Relaxed point defects in In3Ba5HfTa3O18 (P21/m)

Each is one defect in a periodic cell, named by the atoms that it adds and removes. Nearby atoms may have rearranged, and its site needn't be the most stable one. Unless it was free, the lattice is the bulk crystal's, which may come from another functional.

One In vacancy (Ba20Hf4In11O72Ta12, net moment 1 μB), relaxed in r2SCAN:
119
Lattice="0 11.7006 0 -10.1602 -5.8503 -0.0004 -0.0245 -11.7006 14.3581" pbc="T T T"
In -2.497 1.536 0.014
In -7.617 4.367 0.009
In -2.484 7.341 0.014
O -1.692 -0.129 1.149
Ba -4.206 -1.466 1.156
In -9.403 1.423 1.158
O -9.445 4.387 1.177
Ba -4.189 4.416 1.175
O -6.649 -2.94 1.264
O -9.368 -1.433 1.31
O -6.665 0.022 1.267
O -4.27 1.438 1.303
O -6.641 2.906 1.276
O -1.733 5.784 1.323
O -6.66 5.86 1.27
O -4.293 7.299 1.282
O -1.796 3.007 1.368
O -1.767 8.825 1.379
Ta -5.979 -4.387 2.343
Ta -0.806 4.358 2.349
Ta -0.844 -1.474 2.407
Ta -5.944 1.45 2.364
Ba -7.679 -1.48 3.526
Ba -2.486 1.478 3.54
Ba -7.661 4.403 3.529
Ba -2.513 7.279 3.54
O -5.088 -5.825 3.601
O -7.464 -4.386 3.622
O -5.071 -2.952 3.595
O -0.058 -2.809 3.604
O -2.536 -1.409 3.586
O -0.106 -0.104 3.608
O -5.088 0.027 3.607
O -7.472 1.464 3.611
O -5.076 2.889 3.606
O -2.543 4.404 3.639
O -0.099 5.76 3.629
O -0.106 3.046 3.656
In -9.321 -4.388 4.698
In -9.315 1.452 4.735
Hf -4.25 -1.466 4.764
Hf -4.237 4.388 4.757
O -8.417 -8.723 6.024
O -5.966 -7.315 6.017
O -8.424 -5.913 6.021
O -3.414 -5.811 6.033
Ba -5.955 -4.394 5.95
O -0.949 -4.375 6.042
O -8.41 -2.874 6.03
O -3.389 -2.948 6.012
O -5.952 -1.474 6.023
Ba -0.836 -1.458 5.992
O -8.413 -0.063 6.041
O -3.406 0.033 6.02
Ba -5.953 1.463 5.96
O -0.946 1.453 6.042
O -3.401 2.892 6.026
Ba -0.84 4.388 5.953
Ta -7.646 -7.317 7.162
Ta -2.542 -4.385 7.186
Ta -7.647 -1.471 7.169
Ta -2.543 1.46 7.184
O -6.786 -8.748 8.325
O -9.247 -7.326 8.295
O -6.793 -5.885 8.33
O -1.775 -5.791 8.315
O -4.236 -4.378 8.334
O -1.776 -2.982 8.327
O -6.798 -2.904 8.345
O -9.238 -1.478 8.314
O -6.778 -0.042 8.33
O -1.779 0.047 8.314
O -4.226 1.464 8.334
O -1.764 2.862 8.324
Ba -9.348 -10.241 8.398
Ba -4.235 -7.316 8.392
Ba -9.354 -4.401 8.365
Ba -4.233 -1.46 8.404
Hf -5.949 -10.239 9.595
In -0.87 -7.307 9.618
Hf -5.938 -4.387 9.592
In -0.865 -1.462 9.646
O -10.091 -11.61 10.724
O -7.645 -10.251 10.729
O -10.085 -8.89 10.723
O -2.713 -7.317 10.74
O -5.097 -5.88 10.746
O -10.074 -5.734 10.676
O -2.719 -1.468 10.743
Ba -7.67 -13.136 10.81
Ba -2.522 -10.25 10.813
O -5.111 -8.743 10.753
Ba -7.699 -7.323 10.806
O -7.647 -4.436 10.779
Ba -2.507 -4.366 10.827
O -10.116 -3.033 10.758
O -5.115 -2.904 10.759
O -5.104 -0.029 10.756
Ta -9.363 -10.214 12.005
Ta -4.234 -7.305 11.989
Ta -9.336 -4.357 11.959
Ta -4.216 -1.459 12.014
O -8.418 -14.737 13.01
O -8.466 -11.673 13.015
O -0.844 -10.431 13.034
O -8.408 -8.871 13.03
O -0.817 -4.455 13.05
O -5.905 -13.164 13.068
O -3.526 -11.717 13.089
O -3.547 -8.754 13.087
O -5.91 -7.275 13.054
O -8.61 -5.908 13.051
O -3.509 -5.873 13.081
O -3.536 -2.912 13.094
Ba -5.987 -10.266 13.193
In -0.773 -7.162 13.225
Ba -5.974 -4.385 13.205
In -0.512 -0.863 13.672
In -7.709 -13.202 14.353
